Relaxed surfaces of Pt3B2 (R-3c)

Miller indices refer to the conventional cell with roughly a = 5.9 Å, c = 12.3 Å. A slab's termination, or an adsorbate's site, needn't be the most stable one. Unless it was free, the lattice is the bulk crystal's, which may come from another functional.

A (01-12) slab (12 B and 18 Pt atoms), relaxed in r2SCAN:
30
Lattice="5.3046 0 0 0 5.9097 0 0 0 24.6006" pbc="T T F"
Pt 2.263 0.954 7.238
Pt 4.915 2.001 7.238
B 4.171 0.038 7.551
B 1.518 2.917 7.551
Pt 3.131 4.053 8.24
Pt 0.479 4.811 8.24
B 4.816 2.966 9.098
B 2.164 5.898 9.098
Pt 4.138 0.925 9.708
Pt 1.486 2.03 9.708
Pt 5.209 3.923 11.009
Pt 2.557 4.942 11.009
B 1.874 2.961 11.557
B 4.526 5.903 11.557
Pt 0.959 1.014 12.3
Pt 3.612 1.941 12.3
B 0.045 2.961 13.043
B 2.697 5.903 13.043
Pt 2.014 3.923 13.591
Pt 4.666 4.942 13.591
Pt 3.085 0.925 14.892
Pt 0.433 2.03 14.892
B 2.407 2.966 15.502
B 5.06 5.898 15.502
Pt 4.092 4.053 16.361
Pt 1.44 4.811 16.361
B 3.053 0.038 17.049
B 0.4 2.917 17.049
Pt 4.96 0.954 17.362
Pt 2.308 2.001 17.362

A (01-12) slab with Pt2 beyond the crystal's formula (12 B and 20 Pt atoms), relaxed in r2SCAN:
32
Lattice="5.3046 0 0 0 5.9097 0 0 0 25.9762" pbc="T T F"
Pt 3.091 3.82 7.489
Pt 0.439 5.044 7.489
B 5.024 3.04 7.704
B 2.372 5.825 7.704
Pt 4.002 1.163 8.159
Pt 1.35 1.792 8.159
B 2.515 3.065 9.449
B 5.167 5.8 9.449
Pt 0.428 3.747 9.918
Pt 3.08 5.117 9.918
Pt 0.907 0.9 10.96
Pt 3.559 2.055 10.96
B 2.74 0.076 11.817
B 0.088 2.879 11.817
Pt 2.006 3.983 12.378
Pt 4.658 4.881 12.378
Pt 3.205 1.029 13.598
Pt 0.553 1.926 13.598
B 2.471 3.03 14.159
B 5.123 5.834 14.159
Pt 4.304 3.855 15.016
Pt 1.652 5.01 15.016
Pt 4.783 0.792 16.058
Pt 2.131 2.163 16.058
B 2.696 0.11 16.527
B 0.044 2.845 16.527
Pt 1.208 4.117 17.817
Pt 3.861 4.747 17.817
B 0.186 0.085 18.273
B 2.839 2.87 18.273
Pt 2.12 0.865 18.487
Pt 4.772 2.089 18.487

A (01-12) slab with B2Pt beyond the crystal's formula (28 B and 40 Pt atoms), relaxed in r2SCAN:
68
Lattice="5.3046 0 0 0 11.8193 0 0 0 27.5294" pbc="T T F"
B 4.769 0.285 7.815
B 2.113 8.572 7.799
Pt 1.258 1.151 8.013
Pt 3.963 2.127 8.029
Pt 1.309 6.729 8.016
Pt 3.907 7.705 8.001
B 3.044 0.112 8.415
B 0.388 8.742 8.404
B 0.437 3.09 8.492
B 3.081 5.769 8.492
Pt 2.201 3.945 9.13
Pt 4.853 4.913 9.117
Pt 2.006 10.111 9.111
Pt 4.659 10.561 9.118
Pt 3.334 0.905 10.544
Pt 0.686 7.953 10.533
Pt 0.683 2.005 10.607
Pt 3.338 6.854 10.604
B 2.706 2.941 10.925
B 0.059 5.915 10.908
B 2.651 8.895 10.883
B 5.298 11.787 10.903
Pt 4.317 4.014 11.803
Pt 1.663 4.849 11.808
Pt 4.292 9.893 11.826
Pt 1.64 10.783 11.823
B 3.358 0.013 12.581
B 0.701 2.935 12.582
B 3.359 5.932 12.573
B 0.713 8.842 12.569
Pt 0.028 0.933 13.089
Pt 2.696 2.023 13.068
Pt 0.055 6.842 13.066
Pt 2.692 7.93 13.09
Pt 3.81 4.977 14.441
Pt 1.146 9.799 14.439
Pt 1.142 3.887 14.462
Pt 3.783 10.887 14.463
B 3.137 2.975 14.948
B 0.48 5.896 14.949
B 3.125 8.887 14.96
B 0.479 11.797 14.956
Pt 2.174 1.061 15.721
Pt 4.826 1.896 15.726
Pt 2.197 6.946 15.706
Pt 4.851 7.836 15.703
B 1.132 2.969 16.605
B 3.844 5.942 16.626
B 1.187 8.834 16.646
B 3.779 11.814 16.622
Pt 3.155 3.904 16.922
Pt 0.5 10.875 16.926
Pt 0.504 5.005 16.985
Pt 3.152 9.776 16.996
Pt 4.29 0.997 18.413
Pt 1.637 1.965 18.4
Pt 4.483 7.168 18.411
Pt 1.832 7.618 18.418
B 0.757 0.14 19.038
B 3.401 2.82 19.038
B 0.794 5.797 19.114
B 3.45 8.987 19.125
Pt 5.179 3.783 19.5
Pt 2.579 4.759 19.517
Pt 5.235 10.024 19.528
Pt 2.529 11 19.514
B 4.373 5.625 19.714
B 1.724 9.157 19.73

A (01-12) slab with Pt beyond the crystal's formula (26 B and 40 Pt atoms), relaxed in r2SCAN:
66
Lattice="5.3046 0 0 0 11.8193 0 0 0 27.5294" pbc="T T F"
B 3.998 11.516 7.783
Pt 3.232 9.678 8.024
Pt 0.531 10.728 8.037
Pt 3.127 3.907 8.2
Pt 0.48 5.014 8.176
B 5.042 3.104 8.493
B 5.036 8.748 8.487
B 2.29 11.778 8.514
B 2.344 5.862 8.558
Pt 4.078 1.215 9.082
Pt 1.422 1.901 9.072
Pt 4.101 6.916 9.092
Pt 1.476 7.808 9.083
Pt 2.711 10.892 10.542
Pt 0.069 3.865 10.61
Pt 2.711 4.958 10.642
Pt 0.064 9.802 10.591
B 2.056 2.908 10.843
B 4.663 0.017 10.932
B 4.708 5.925 10.883
B 2.05 8.843 10.872
Pt 1.01 1.049 11.791
Pt 3.659 1.916 11.824
Pt 1.013 6.954 11.791
Pt 3.666 7.814 11.782
B 0.082 2.967 12.604
B 2.711 5.893 12.597
B 0.063 8.885 12.555
B 2.716 11.81 12.565
Pt 2.049 3.881 13.126
Pt 4.706 4.972 13.093
Pt 2.065 9.814 13.065
Pt 4.711 10.892 13.078
Pt 3.157 6.847 14.437
Pt 0.509 7.938 14.404
Pt 3.152 0.927 14.451
Pt 0.494 2.006 14.465
B 5.152 5.926 14.933
B 2.476 8.852 14.925
B 5.147 0.01 14.965
B 2.496 2.934 14.975
Pt 4.197 4.005 15.748
Pt 1.546 4.865 15.738
Pt 4.204 9.904 15.706
Pt 1.549 10.771 15.738
B 3.155 5.895 16.646
B 3.201 11.802 16.597
B 0.509 2.977 16.658
B 0.503 8.912 16.687
Pt 2.494 2.018 16.938
Pt 5.152 6.861 16.888
Pt 2.489 7.954 16.92
Pt 5.152 0.928 16.987
Pt 1.082 4.011 18.446
Pt 3.763 4.903 18.437
Pt 3.785 10.605 18.448
Pt 1.137 9.919 18.457
B 0.269 0.041 19.015
B 2.827 3.071 19.042
B 0.215 5.957 18.971
B 2.821 8.715 19.037
Pt 4.736 7.912 19.329
Pt 2.078 6.805 19.354
Pt 2.028 1.091 19.492
Pt 4.632 2.141 19.505
B 3.865 0.303 19.746

A (01-12) slab with Pt3 beyond the crystal's formula (22 B and 36 Pt atoms), relaxed in r2SCAN:
58
Lattice="7.9412 0 0 0.8545 7.8951 0 0 0 24.6006" pbc="T T F"
Pt 5.617 5.619 7.246
Pt 1.22 1.512 7.296
Pt 6.839 3.017 7.281
Pt 3.094 6.863 7.263
B 3.199 0.868 7.6
B 3.653 4.839 7.594
B 7.587 4.908 7.688
Pt 4.016 2.865 8.209
Pt 1.605 4.28 8.235
Pt 5.064 0.337 8.324
Pt 8.345 6.816 8.263
B 5.939 2.186 8.964
B 1.898 2.323 9.059
B 2.283 6.277 9.108
B 6.376 6.254 9.09
Pt 2.472 0.25 9.729
Pt 7.838 1.472 9.691
Pt 6.893 4.164 9.747
Pt 4.329 5.437 9.706
Pt 5.405 1.395 11.012
Pt 2.86 2.68 10.99
Pt 1.868 5.341 11.017
Pt 7.264 6.619 11.033
B 7.432 0.548 11.536
B 3.903 4.488 11.524
B 3.481 0.583 11.551
B 7.882 4.522 11.555
Pt 0.309 2.545 12.28
Pt 5.801 3.915 12.312
Pt 4.703 6.5 12.289
Pt 2.254 7.87 12.321
B 6.169 1.937 13.05
B 2.623 5.892 13.046
B 2.218 1.972 13.065
B 6.601 5.927 13.076
Pt 4.245 1.125 13.589
Pt 3.241 3.795 13.567
Pt 0.696 5.073 13.584
Pt 7.644 7.734 13.611
Pt 1.812 1.048 14.91
Pt 7.179 2.27 14.871
Pt 6.176 4.977 14.895
Pt 3.611 6.251 14.853
B 7.752 0.197 15.542
B 8.222 4.138 15.492
B 4.129 4.16 15.51
B 3.712 0.334 15.636
Pt 4.586 2.183 16.277
Pt 2.16 3.598 16.338
Pt 0.959 6.135 16.366
Pt 6.489 7.549 16.392
B 2.918 5.507 16.912
B 6.451 1.652 17.001
B 6.852 5.575 17.007
Pt 0.489 1.007 17.304
Pt 7.411 3.552 17.338
Pt 3.666 7.398 17.319
Pt 4.887 4.796 17.355

A (01-12) slab with Pt beyond the crystal's formula (26 B and 40 Pt atoms), relaxed in r2SCAN:
66
Lattice="7.9412 0 0 0.8545 7.8951 0 0 0 27.5294" pbc="T T F"
B 6.856 0.801 7.785
Pt 4.958 0.173 8.038
Pt 8.327 6.799 8.045
Pt 4.055 2.987 8.165
Pt 1.46 4.178 8.209
B 2.161 2.209 8.484
B 5.923 2.221 8.532
B 6.306 6.093 8.495
B 2.333 6.117 8.555
Pt 2.398 0.172 9.061
Pt 8.056 1.714 9.097
Pt 6.767 4.158 9.093
Pt 4.309 5.52 9.053
Pt 5.543 1.301 10.567
Pt 2.946 2.521 10.606
Pt 1.95 5.251 10.619
Pt 7.323 6.502 10.596
B 3.58 0.391 10.798
B 7.545 0.469 10.931
B 4.006 4.419 10.861
B 7.924 4.393 10.908
Pt 0.329 2.502 11.824
Pt 5.848 3.892 11.795
Pt 4.72 6.439 11.787
Pt 2.315 7.843 11.788
B 2.264 1.929 12.581
B 6.199 1.918 12.585
B 2.665 5.87 12.578
B 6.652 5.877 12.578
Pt 4.272 1.065 13.084
Pt 3.309 3.772 13.085
Pt 0.723 5.024 13.101
Pt 7.7 7.715 13.083
Pt 1.841 0.967 14.428
Pt 7.195 2.219 14.444
Pt 6.233 4.926 14.445
Pt 3.66 6.171 14.447
B 4.306 4.073 14.945
B 8.241 4.062 14.948
B 3.852 0.114 14.952
B 7.84 0.122 14.951
Pt 4.657 2.099 15.734
Pt 2.234 3.49 15.706
Pt 1.103 6.043 15.741
Pt 6.639 7.447 15.743
B 2.581 1.598 16.621
B 2.96 5.522 16.598
B 6.498 1.572 16.668
B 6.924 5.6 16.732
Pt 0.613 0.74 16.911
Pt 7.558 3.47 16.923
Pt 4.036 7.384 16.933
Pt 4.961 4.69 16.962
Pt 3.738 1.833 18.436
Pt 2.449 4.278 18.432
Pt 6.196 0.471 18.476
Pt 8.107 5.819 18.468
B 4.582 3.77 18.997
B 8.344 3.782 19.045
B 1.086 7.769 18.974
B 5.054 7.794 19.035
Pt 1.104 1.813 19.321
Pt 6.45 3.004 19.364
Pt 5.546 5.818 19.492
Pt 3.032 7.087 19.484
B 3.648 5.191 19.744

A (01-12) slab with H added as an adsorbate (24 B, 1 H and 36 Pt atoms), relaxed in r2SCAN with the first 32 atoms held:
61
Lattice="5.3046 5.9097 0 -5.3046 5.9097 0 0 0 24.6006" pbc="T T F"
Pt -0.389 2.001 5.988
Pt -3.041 6.863 5.988
Pt 2.263 6.863 5.988
Pt -0.389 7.911 5.988
B 1.518 2.917 6.301
B -1.134 5.948 6.301
B 4.171 5.948 6.301
B 1.518 8.827 6.301
Pt -2.173 4.053 6.99
Pt 3.131 4.053 6.99
Pt 0.479 4.811 6.99
Pt 0.479 10.721 6.99
B -0.488 2.966 7.848
B -3.141 5.898 7.848
B 2.164 5.898 7.848
B -0.488 8.876 7.848
Pt 1.486 2.03 8.458
Pt -1.167 6.835 8.458
Pt 4.138 6.835 8.458
Pt 1.486 7.939 8.458
Pt -0.095 3.923 9.759
Pt -2.748 4.942 9.759
Pt 2.557 4.942 9.759
Pt -0.095 9.833 9.759
B 1.874 2.961 10.307
B -0.779 5.903 10.307
B 4.526 5.903 10.307
B 1.874 8.871 10.307
Pt -1.693 1.941 11.05
Pt -4.345 6.923 11.05
Pt 0.959 6.923 11.05
Pt -1.693 7.851 11.05
B 0.027 2.965 11.807
B -2.623 5.903 11.811
B 2.7 5.904 11.792
B 0.044 8.869 11.8
Pt -3.294 3.919 12.334
Pt 2 3.93 12.332
Pt -0.655 4.953 12.345
Pt -0.637 10.852 12.345
Pt 0.459 2.012 13.644
Pt 3.094 6.846 13.633
Pt 0.441 7.934 13.649
Pt -2.209 6.862 13.675
B 2.437 2.974 14.205
B 2.425 8.883 14.247
B -0.237 5.889 14.254
B 5.061 5.884 14.27
Pt -1.185 4.034 15.125
Pt -3.853 4.784 15.127
Pt 1.465 4.809 15.094
Pt -1.2 9.943 15.108
B 0.469 2.899 15.743
B -2.212 5.915 15.81
B 3.1 5.933 15.769
B 0.437 8.818 15.787
Pt -0.311 0.935 16.128
Pt -0.291 6.851 16.117
Pt 2.355 7.9 16.106
Pt -2.97 7.823 16.179
H -3.046 7.938 17.76

A (01-12) slab with H added as an adsorbate (24 B, 1 H and 36 Pt atoms), relaxed in r2SCAN with the first 32 atoms held:
61
Lattice="5.3046 5.9097 0 -5.3046 5.9097 0 0 0 24.6006" pbc="T T F"
Pt -0.389 2.001 5.988
Pt -3.041 6.863 5.988
Pt 2.263 6.863 5.988
Pt -0.389 7.911 5.988
B 1.518 2.917 6.301
B -1.134 5.948 6.301
B 4.171 5.948 6.301
B 1.518 8.827 6.301
Pt -2.173 4.053 6.99
Pt 3.131 4.053 6.99
Pt 0.479 4.811 6.99
Pt 0.479 10.721 6.99
B -0.488 2.966 7.848
B -3.141 5.898 7.848
B 2.164 5.898 7.848
B -0.488 8.876 7.848
Pt 1.486 2.03 8.458
Pt -1.167 6.835 8.458
Pt 4.138 6.835 8.458
Pt 1.486 7.939 8.458
Pt -0.095 3.923 9.759
Pt -2.748 4.942 9.759
Pt 2.557 4.942 9.759
Pt -0.095 9.833 9.759
B 1.874 2.961 10.307
B -0.779 5.903 10.307
B 4.526 5.903 10.307
B 1.874 8.871 10.307
Pt -1.693 1.941 11.05
Pt -4.345 6.923 11.05
Pt 0.959 6.923 11.05
Pt -1.693 7.851 11.05
B 0.03 2.954 11.822
B -2.614 5.901 11.801
B 2.69 5.889 11.785
B 0.045 8.879 11.791
Pt 2.001 3.906 12.341
Pt -0.639 4.943 12.329
Pt -0.648 10.854 12.342
Pt -3.293 3.924 12.358
Pt -2.204 6.844 13.642
Pt 3.076 6.859 13.63
Pt 0.443 7.932 13.632
Pt 0.419 1.997 13.672
B 2.417 2.952 14.243
B -0.234 5.886 14.246
B 4.991 5.897 14.276
B 2.364 8.897 14.313
Pt -1.222 4.08 15.108
Pt 1.457 4.791 15.097
Pt -3.871 4.881 15.12
Pt -1.178 9.914 15.114
B 3.136 5.92 15.657
B 0.538 8.834 15.744
B 0.425 2.921 15.788
B -2.196 5.97 15.787
Pt -0.27 6.882 16.099
Pt -2.951 7.918 16.12
Pt -0.314 1.002 16.229
Pt 2.397 7.859 16.189
H -1.433 1.677 17.365

A (01-12) slab with S added as an adsorbate (24 B, 36 Pt and 1 S atoms), relaxed in r2SCAN with the first 32 atoms held:
61
Lattice="5.3046 5.9097 0 -5.3046 5.9097 0 0 0 24.6006" pbc="T T F"
Pt -0.389 2.001 5.988
Pt -3.041 6.863 5.988
Pt 2.263 6.863 5.988
Pt -0.389 7.911 5.988
B 1.518 2.917 6.301
B -1.134 5.948 6.301
B 4.171 5.948 6.301
B 1.518 8.827 6.301
Pt -2.173 4.053 6.99
Pt 3.131 4.053 6.99
Pt 0.479 4.811 6.99
Pt 0.479 10.721 6.99
B -0.488 2.966 7.848
B -3.141 5.898 7.848
B 2.164 5.898 7.848
B -0.488 8.876 7.848
Pt 1.486 2.03 8.458
Pt -1.167 6.835 8.458
Pt 4.138 6.835 8.458
Pt 1.486 7.939 8.458
Pt -0.095 3.923 9.759
Pt -2.748 4.942 9.759
Pt 2.557 4.942 9.759
Pt -0.095 9.833 9.759
B 1.874 2.961 10.307
B -0.779 5.903 10.307
B 4.526 5.903 10.307
B 1.874 8.871 10.307
Pt -1.693 1.941 11.05
Pt -4.345 6.923 11.05
Pt 0.959 6.923 11.05
Pt -1.693 7.851 11.05
B 0.042 2.974 11.789
B -2.619 5.913 11.829
B 2.706 5.9 11.779
B 0.043 8.855 11.803
Pt -3.302 3.914 12.339
Pt 2.008 3.935 12.336
Pt -0.655 4.955 12.341
Pt -0.628 10.841 12.332
Pt 0.46 2.022 13.628
Pt 3.126 6.824 13.627
Pt -2.242 6.83 13.687
Pt 0.416 7.912 13.675
B 2.397 3.003 14.237
B 5.105 5.911 14.204
B 2.464 8.831 14.19
B -0.361 5.923 14.331
Pt -1.185 4.021 14.998
Pt -3.884 4.716 15.09
Pt 1.42 4.929 15.122
Pt -1.252 9.973 15.103
B 0.408 2.991 15.744
B 0.437 8.796 15.749
B 3.168 5.937 15.773
Pt -0.189 0.906 16.142
Pt 2.405 7.895 16.072
Pt -0.392 6.957 16.169
Pt -3.049 8.088 16.18
B -3.393 6.065 16.564
S -2.08 6.343 17.786

A (01-12) slab with S added as an adsorbate (24 B, 36 Pt and 1 S atoms), relaxed in r2SCAN with the first 32 atoms held:
61
Lattice="5.3046 5.9097 0 -5.3046 5.9097 0 0 0 24.6006" pbc="T T F"
Pt -0.389 2.001 5.988
Pt -3.041 6.863 5.988
Pt 2.263 6.863 5.988
Pt -0.389 7.911 5.988
B 1.518 2.917 6.301
B -1.134 5.948 6.301
B 4.171 5.948 6.301
B 1.518 8.827 6.301
Pt -2.173 4.053 6.99
Pt 3.131 4.053 6.99
Pt 0.479 4.811 6.99
Pt 0.479 10.721 6.99
B -0.488 2.966 7.848
B -3.141 5.898 7.848
B 2.164 5.898 7.848
B -0.488 8.876 7.848
Pt 1.486 2.03 8.458
Pt -1.167 6.835 8.458
Pt 4.138 6.835 8.458
Pt 1.486 7.939 8.458
Pt -0.095 3.923 9.759
Pt -2.748 4.942 9.759
Pt 2.557 4.942 9.759
Pt -0.095 9.833 9.759
B 1.874 2.961 10.307
B -0.779 5.903 10.307
B 4.526 5.903 10.307
B 1.874 8.871 10.307
Pt -1.693 1.941 11.05
Pt -4.345 6.923 11.05
Pt 0.959 6.923 11.05
Pt -1.693 7.851 11.05
B 0.02 2.963 11.819
B -2.618 5.906 11.804
B 2.694 5.907 11.803
B 0.05 8.871 11.79
Pt -3.286 3.922 12.341
Pt 1.993 3.934 12.335
Pt -0.652 4.951 12.345
Pt -0.646 10.847 12.339
Pt 0.458 2.018 13.632
Pt 3.108 6.866 13.638
Pt 0.442 7.935 13.639
Pt -2.214 6.847 13.669
B 2.392 2.96 14.214
B -0.21 5.89 14.233
B 5.04 5.902 14.256
B 2.415 8.898 14.257
Pt -3.903 4.811 15.11
Pt 1.441 4.782 15.146
Pt -1.223 9.953 15.1
Pt -1.236 4.11 15.21
B 3.061 5.981 15.746
B -2.269 5.957 15.792
B 0.394 8.834 15.791
Pt -0.405 1.037 16.107
Pt -0.316 6.856 16.101
Pt -2.983 7.891 16.105
Pt 2.294 7.957 16.117
B 0.321 3.255 16.314
S 0.695 2.4 17.856

A (01-12) slab (24 B and 36 Pt atoms), relaxed in r2SCAN with the first 32 atoms held:
60
Lattice="5.3046 5.9097 0 -5.3046 5.9097 0 0 0 24.6006" pbc="T T F"
Pt -0.389 2.001 5.988
Pt -3.041 6.863 5.988
Pt 2.263 6.863 5.988
Pt -0.389 7.911 5.988
B 1.518 2.917 6.301
B -1.134 5.948 6.301
B 4.171 5.948 6.301
B 1.518 8.827 6.301
Pt -2.173 4.053 6.99
Pt 3.131 4.053 6.99
Pt 0.479 4.811 6.99
Pt 0.479 10.721 6.99
B -0.488 2.966 7.848
B -3.141 5.898 7.848
B 2.164 5.898 7.848
B -0.488 8.876 7.848
Pt 1.486 2.03 8.458
Pt -1.167 6.835 8.458
Pt 4.138 6.835 8.458
Pt 1.486 7.939 8.458
Pt -0.095 3.923 9.759
Pt -2.748 4.942 9.759
Pt 2.557 4.942 9.759
Pt -0.095 9.833 9.759
B 1.874 2.961 10.307
B -0.779 5.903 10.307
B 4.526 5.903 10.307
B 1.874 8.871 10.307
Pt -1.693 1.941 11.05
Pt -4.345 6.923 11.05
Pt 0.959 6.923 11.05
Pt -1.693 7.851 11.05
B 0.043 2.96 11.797
B -2.61 5.904 11.798
B 2.693 5.903 11.799
B 0.041 8.871 11.798
Pt -3.296 3.924 12.341
Pt 2.009 3.923 12.343
Pt -0.643 4.939 12.342
Pt -0.644 10.851 12.343
Pt 0.438 2.024 13.643
Pt -2.213 6.837 13.644
Pt 3.089 6.84 13.644
Pt 0.438 7.936 13.644
B -0.244 5.895 14.247
B 2.407 8.884 14.248
B 2.401 2.967 14.253
B 5.051 5.894 14.255
Pt -1.215 4.054 15.12
Pt -3.871 4.813 15.115
Pt 1.438 4.812 15.116
Pt -1.217 9.96 15.115
B 0.401 2.918 15.8
B -2.255 5.947 15.805
B 3.051 5.947 15.8
B 0.398 8.83 15.804
Pt -0.348 0.957 16.115
Pt -0.348 6.865 16.111
Pt -3 7.909 16.116
Pt 2.306 7.914 16.11

A (11-23) slab (16 B and 24 Pt atoms), relaxed in r2SCAN:
40
Lattice="5.3046 0 0 -2.0126 9.6921 0 0 0 23.5519" pbc="T T F"
B 2.819 2.602 7.734
Pt 4.739 1.919 8.026
Pt 0.781 5.407 7.99
Pt 1.765 8.376 8.021
B 2.649 6.434 8.123
Pt 2.088 0.844 8.344
B -1.871 9.607 8.279
Pt 3.415 4.418 8.408
Pt -0.941 7.628 8.37
B 0.121 3.685 8.974
B 0.824 6.969 9.409
Pt 1.646 3.011 10.276
B 2.566 0.944 10.448
Pt 2.711 6.281 10.431
Pt -1.452 9.534 10.428
B 3.378 4.25 10.713
Pt 4.275 2.227 10.792
Pt 0.045 5.323 10.752
Pt 1.188 8.602 10.836
B 3.112 7.95 11.737
B 0.726 1.557 11.814
Pt 2.649 0.905 12.716
Pt 3.792 4.184 12.8
B 0.46 5.257 12.839
Pt -0.437 7.28 12.76
Pt 1.126 3.226 13.121
B 1.271 8.563 13.104
Pt 3.278 9.664 13.123
Pt 2.192 6.496 13.276
B 3.014 2.537 14.143
B 3.717 5.822 14.578
Pt 0.423 5.089 15.144
Pt 4.779 1.878 15.182
Pt 1.749 8.662 15.208
B -1.608 9.592 15.273
B 1.189 3.073 15.429
Pt 2.073 1.131 15.531
Pt -0.901 7.587 15.526
Pt 3.057 4.1 15.562
B 1.019 6.905 15.817

A (11-23) slab with H added as an adsorbate (32 B, 1 H and 48 Pt atoms), relaxed in r2SCAN with the first 40 atoms held:
81
Lattice="3.2919 9.6921 0 -10.6091 0 0 0 0 23.5519" pbc="T T F"
B -7.791 2.602 6.484
B -2.486 2.602 6.484
Pt -4.523 5.407 6.74
Pt 0.781 5.407 6.74
Pt -5.87 1.919 6.776
Pt -0.566 1.919 6.776
Pt -3.54 8.376 6.771
Pt 1.765 8.376 6.771
B -7.961 6.434 6.873
B -2.656 6.434 6.873
B -7.176 9.607 7.029
B -1.871 9.607 7.029
Pt -8.521 0.844 7.094
Pt -3.216 0.844 7.094
Pt -6.246 7.628 7.12
Pt -0.941 7.628 7.12
Pt -7.195 4.418 7.158
Pt -1.89 4.418 7.158
B -5.183 3.685 7.724
B 0.121 3.685 7.724
B -4.481 6.969 8.159
B 0.824 6.969 8.159
Pt -8.963 3.011 9.026
Pt -3.659 3.011 9.026
B -8.043 0.944 9.198
B -2.738 0.944 9.198
Pt -7.898 6.281 9.181
Pt -2.593 6.281 9.181
Pt -6.757 9.534 9.178
Pt -1.452 9.534 9.178
Pt -6.335 2.227 9.542
Pt -1.03 2.227 9.542
B -7.231 4.25 9.463
B -1.927 4.25 9.463
Pt -5.259 5.323 9.502
Pt 0.045 5.323 9.502
Pt -4.116 8.602 9.586
Pt 1.188 8.602 9.586
B -7.497 7.95 10.487
B -2.193 7.95 10.487
B -9.876 1.565 10.563
B -4.572 1.56 10.564
Pt -7.97 0.928 11.462
Pt -2.65 0.899 11.469
Pt -6.825 4.168 11.534
Pt -1.497 4.19 11.528
Pt -5.745 7.29 11.518
Pt -0.465 7.272 11.52
B 0.47 5.261 11.575
B -4.971 5.283 11.684
Pt -4.143 3.241 11.826
B 1.278 8.547 11.84
B -4.052 8.578 11.844
Pt -9.487 3.255 11.887
Pt 2.181 6.491 11.94
Pt -2.041 9.679 11.871
Pt 3.265 9.666 11.883
Pt -3.141 6.49 12.087
B -2.278 2.536 12.901
B -7.635 2.642 12.963
B -1.44 5.883 13.23
Pt -0.486 1.913 13.929
Pt -5.82 1.959 13.872
Pt -4.907 4.97 13.886
Pt -3.606 8.689 13.937
Pt 0.514 5.225 13.965
Pt 1.76 8.525 13.96
B -6.951 9.588 14.032
B -1.654 9.641 14.028
B -3.99 3.041 14.083
B -9.313 3.149 14.125
B -8.112 6.389 14.084
Pt -3.219 1.081 14.249
Pt -2.148 4.162 14.237
Pt -8.531 1.128 14.25
Pt -7.517 4.373 14.299
B -4.379 6.865 14.286
Pt -6.309 7.547 14.34
Pt -0.908 7.665 14.263
B 0.845 7.019 15.233
H 0.998 6.952 16.413

A (11-23) slab with S added as an adsorbate (32 B, 48 Pt and 1 S atoms), relaxed in r2SCAN with the first 40 atoms held:
81
Lattice="3.2919 9.6921 0 -10.6091 0 0 0 0 23.5519" pbc="T T F"
B -7.791 2.602 6.484
B -2.486 2.602 6.484
Pt -4.523 5.407 6.74
Pt 0.781 5.407 6.74
Pt -5.87 1.919 6.776
Pt -0.566 1.919 6.776
Pt -3.54 8.376 6.771
Pt 1.765 8.376 6.771
B -7.961 6.434 6.873
B -2.656 6.434 6.873
B -7.176 9.607 7.029
B -1.871 9.607 7.029
Pt -8.521 0.844 7.094
Pt -3.216 0.844 7.094
Pt -6.246 7.628 7.12
Pt -0.941 7.628 7.12
Pt -7.195 4.418 7.158
Pt -1.89 4.418 7.158
B -5.183 3.685 7.724
B 0.121 3.685 7.724
B -4.481 6.969 8.159
B 0.824 6.969 8.159
Pt -8.963 3.011 9.026
Pt -3.659 3.011 9.026
B -8.043 0.944 9.198
B -2.738 0.944 9.198
Pt -7.898 6.281 9.181
Pt -2.593 6.281 9.181
Pt -6.757 9.534 9.178
Pt -1.452 9.534 9.178
Pt -6.335 2.227 9.542
Pt -1.03 2.227 9.542
B -7.231 4.25 9.463
B -1.927 4.25 9.463
Pt -5.259 5.323 9.502
Pt 0.045 5.323 9.502
Pt -4.116 8.602 9.586
Pt 1.188 8.602 9.586
B -7.497 7.95 10.487
B -2.193 7.95 10.487
B -4.602 1.544 10.575
B -9.868 1.556 10.558
Pt -2.666 0.914 11.448
Pt -7.948 0.921 11.475
Pt -1.533 4.175 11.525
Pt -0.445 7.293 11.51
Pt -6.825 4.159 11.565
B -4.809 5.254 11.577
B 0.421 5.275 11.602
Pt -5.74 7.29 11.57
Pt -9.482 3.243 11.846
B 1.263 8.574 11.837
Pt -4.186 3.222 11.868
B -4.019 8.58 11.854
Pt -7.321 9.671 11.867
Pt -2.034 9.656 11.906
Pt -3.084 6.503 12.04
Pt 2.183 6.511 11.966
B -2.267 2.54 12.864
B -7.652 2.567 12.962
B -6.736 5.854 13.068
B -1.612 5.901 13.447
Pt 0.385 5.125 13.815
Pt -5.86 1.906 13.931
Pt -0.507 1.893 13.913
Pt -4.826 5.106 13.873
Pt 1.714 8.684 13.888
Pt -3.567 8.618 13.978
B -6.939 9.59 14.025
B -9.373 3.074 14.061
B -1.641 9.605 14.082
B -4.112 3.079 14.158
Pt -8.543 1.098 14.282
Pt -3.252 1.14 14.267
Pt -2.24 4.101 14.3
Pt -7.585 4.317 14.312
Pt -0.836 7.629 14.348
Pt -6.276 7.543 14.391
B -4.329 6.907 14.679
B 1.15 6.869 14.785
S -8.018 6.297 15.787
